Relaxed point defects in Ga4SiO8 (C2/m)

Each is one defect in a periodic cell, named by the atoms that it adds and removes. Nearby atoms may have rearranged, and its site needn't be the most stable one. Unless it was free, the lattice is the bulk crystal's, which may come from another functional.

One interstitial B atom (BGa24O48Si6, charge +3), loosely relaxed in r2SCAN:
79
Lattice="-6.1473 7.3555 0.0017 5.4975 2.9422 -7.5138 -6.7971 0 -7.5104" pbc="T T T"
O -2.396 4.47 -14.521
O -0.668 2.964 -13.442
Ga -3.287 4.43 -12.893
Ga -3.313 7.334 -12.939
O -4.403 5.875 -12.822
O -4.403 8.783 -12.81
Ga -0.144 4.411 -12.333
Ga -6.276 5.933 -12.342
Ga -6.273 8.854 -12.336
O -2.065 4.405 -11.484
O -2.061 7.336 -11.506
O -8.198 8.817 -11.501
O -6.016 4.424 -11.093
O 0.098 2.934 -10.958
O -6.041 7.367 -11.008
Ga -1.793 2.927 -10.174
Ga -1.812 5.883 -10.162
Ga -7.951 7.343 -10.18
Ga 1.534 2.975 -9.758
O -3.677 8.779 -9.8
O -3.688 2.936 -9.719
O -3.699 5.863 -9.717
O -9.83 7.379 -9.698
Ga -4.764 1.481 -9.583
Ga -4.774 4.398 -9.648
Ga -4.756 7.336 -9.623
O -7.528 2.948 -9.094
O -7.469 5.856 -9.088
O -1.32 4.401 -8.97
O -1.212 7.302 -8.95
O -7.332 8.859 -8.974
O -5.762 1.508 -8.023
O 1.107 3.222 -8.008
O -5.722 4.347 -8.047
O 1.074 5.681 -7.981
O -5.687 7.188 -8.014
Si -6.831 0.177 -7.513
Si -6.809 2.942 -7.519
B 0.925 4.443 -7.489
Si -6.758 5.706 -7.521
Si -0.693 7.807 -7.478
Si -6.802 8.377 -7.492
Si -1.454 4.391 -7.352
O -7.85 4.377 -7.011
O -7.887 7.19 -7.013
O -1.809 8.957 -6.99
O -2.019 2.952 -6.944
O -2.077 5.796 -6.92
O 0.056 4.422 -6.314
O 0.041 1.483 -6.078
O -6.046 5.829 -5.961
O -0.018 7.347 -6.049
O -6.107 2.931 -5.942
O -3.789 1.388 -5.352
Ga -8.843 7.306 -5.418
Ga -2.701 8.855 -5.361
Ga -2.779 2.87 -5.271
O 2.4 2.982 -5.299
Ga -2.807 5.877 -5.243
O -3.764 7.4 -5.2
O -3.781 4.364 -5.068
Ga 0.534 2.91 -4.852
Ga -5.667 4.381 -4.794
Ga -5.643 7.322 -4.83
O -1.311 2.999 -4.137
O -1.356 5.886 -4.077
O -7.506 7.334 -4.109
O 0.77 1.477 -3.499
O -5.437 2.91 -3.42
O -5.415 5.891 -3.418
O -3.001 1.515 -2.682
Ga -1.11 1.483 -2.732
Ga -1.164 4.415 -2.699
Ga -7.289 5.89 -2.687
O -3.05 4.482 -2.295
Ga -4.014 2.954 -2.221
Ga -4.118 5.921 -2.06
O -6.922 7.389 -1.55
O -5.092 6.07 -0.476

One interstitial B atom (BGa24O48Si6, charge +1), loosely relaxed in r2SCAN:
79
Lattice="-6.1473 7.3555 0.0017 5.4975 2.9422 -7.5138 -6.7971 0 -7.5104" pbc="T T T"
O -2.265 4.458 -14.5
O -0.479 2.979 -13.442
Ga -3.258 4.158 -12.883
Ga -3.301 7.232 -12.921
O -4.322 5.716 -12.8
O -4.331 8.736 -12.712
Ga -6.21 5.918 -12.358
Ga -0.107 4.433 -12.285
Ga -6.23 8.835 -12.304
O -2.006 7.354 -11.561
O -8.07 8.775 -11.529
O -1.943 4.469 -11.415
O -6.014 4.454 -11.025
O -5.981 7.303 -10.974
O 0.107 2.929 -10.894
Ga -7.977 7.287 -10.26
Ga -1.803 2.931 -10.168
Ga -1.793 5.94 -10.184
O -3.71 2.968 -9.802
O -9.892 7.357 -9.834
O -3.657 8.777 -9.758
Ga 1.453 2.896 -9.66
O -3.673 5.897 -9.66
Ga -4.751 1.487 -9.624
Ga -4.749 4.438 -9.599
Ga -4.777 7.345 -9.546
O -7.476 2.94 -9.079
O -7.584 5.827 -9.058
O -1.263 7.438 -9.085
O -7.655 8.729 -9.116
O -1.324 4.4 -8.875
O 0.534 2.433 -8.101
O -5.87 7.226 -8.059
O -5.671 1.502 -8.034
O -5.721 4.395 -8.037
O 0.456 6.029 -7.964
Si -7.155 8.533 -7.565
Si -6.739 0.102 -7.486
Si -6.754 2.921 -7.491
Si -0.77 5.01 -7.481
Si -6.794 5.768 -7.513
Si -0.652 7.643 -7.484
O -1.961 2.413 -6.99
O -7.804 4.344 -6.972
O -1.816 6.242 -7.039
O -7.956 7.134 -6.974
O -1.653 8.965 -7.003
B 0.937 2.298 -6.831
O 0.105 1.398 -6.137
O 1.693 3.074 -6.088
O -5.95 2.944 -5.958
O -0.363 4.45 -6.013
O -6.011 5.889 -5.964
O 0.123 7.399 -5.963
Ga -2.717 2.918 -5.454
Ga -2.683 6.044 -5.386
Ga -8.847 7.307 -5.363
O -3.641 4.484 -5.333
O -3.652 7.586 -5.292
Ga -2.577 9.164 -5.325
O -3.699 1.43 -5.013
Ga -5.556 4.422 -4.847
Ga -5.515 7.346 -4.814
Ga 0.358 3.037 -4.672
O -1.395 5.869 -4.051
O -7.493 7.395 -4.053
O -1.447 2.931 -4.016
O 0.791 1.529 -3.549
O -5.329 5.906 -3.5
O -5.348 2.98 -3.428
Ga -7.276 5.911 -2.721
Ga -1.194 1.466 -2.636
Ga -1.246 4.406 -2.639
O -3.098 4.411 -2.204
O -3.063 1.462 -2.064
Ga -4.122 2.938 -2.051
Ga -4.123 5.9 -2.065
O -6.792 7.382 -1.57
O -5.023 5.985 -0.472

One interstitial B atom (BGa24O48Si6, charge +2, atomic moments summing to 0.8 μB), loosely relaxed in r2SCAN:
79
Lattice="-6.1473 7.3555 0.0017 5.4975 2.9422 -7.5138 -6.7971 0 -7.5104" pbc="T T T"
O -2.303 4.447 -14.528
O -0.533 2.979 -13.445
Ga -3.246 4.267 -12.925
Ga -3.309 7.276 -12.934
O -4.339 5.762 -12.822
O -4.354 8.761 -12.745
Ga -6.222 5.925 -12.356
Ga -0.116 4.43 -12.299
Ga -6.242 8.848 -12.314
O -2.024 7.356 -11.562
O -8.146 8.82 -11.537
O -2.003 4.452 -11.448
O -6.005 4.453 -11.024
O -6.019 7.333 -10.982
O 0.089 2.937 -10.915
Ga -7.986 7.308 -10.251
Ga -1.818 2.946 -10.166
Ga -1.82 5.935 -10.181
O -3.725 2.967 -9.82
O -9.883 7.363 -9.801
O -3.681 8.788 -9.802
Ga 1.446 2.914 -9.685
O -3.693 5.899 -9.672
Ga -4.758 1.486 -9.603
Ga -4.76 4.438 -9.582
Ga -4.789 7.353 -9.565
O -7.475 2.948 -9.085
O -7.563 5.853 -9.058
O -1.321 7.422 -9.066
O -7.596 8.764 -9.12
O -1.287 4.395 -8.91
O -5.69 1.499 -8.023
O 0.644 2.535 -8.031
O -5.726 4.404 -8.021
O 0.434 6.049 -7.975
O -5.851 7.276 -8.046
Si -7.107 8.582 -7.561
Si -6.751 0.09 -7.502
Si -6.763 2.942 -7.502
Si -0.727 4.939 -7.478
Si -6.791 5.795 -7.507
Si -0.649 7.598 -7.496
O -1.865 2.509 -6.987
O -7.819 4.37 -6.986
O -1.797 6.128 -7.002
O -7.931 7.201 -6.974
O -1.692 8.937 -7.017
B 1.064 2.287 -6.779
O 0.175 1.453 -6.115
O -6.007 2.938 -5.953
O -0.144 4.401 -6.039
O -6.028 5.896 -5.953
O 0.079 7.407 -5.951
O 1.975 2.886 -5.945
Ga -2.723 2.894 -5.461
Ga -2.699 5.968 -5.376
Ga -8.843 7.312 -5.372
Ga -2.601 9.018 -5.389
O -3.676 4.435 -5.318
O -3.677 7.497 -5.281
O -3.719 1.422 -5.064
Ga -5.587 4.411 -4.839
Ga -5.542 7.325 -4.777
Ga 0.348 3.022 -4.632
O -1.387 5.86 -4.055
O -7.496 7.4 -4.057
O -1.451 2.94 -4.021
O 0.792 1.516 -3.533
O -5.348 5.887 -3.477
O -5.389 2.961 -3.431
Ga -7.294 5.904 -2.709
Ga -1.211 1.469 -2.633
Ga -1.251 4.42 -2.63
O -3.102 4.42 -2.208
O -3.076 1.483 -2.095
Ga -4.14 2.954 -2.069
Ga -4.124 5.906 -2.055
O -6.813 7.379 -1.571
O -5.054 5.975 -0.475
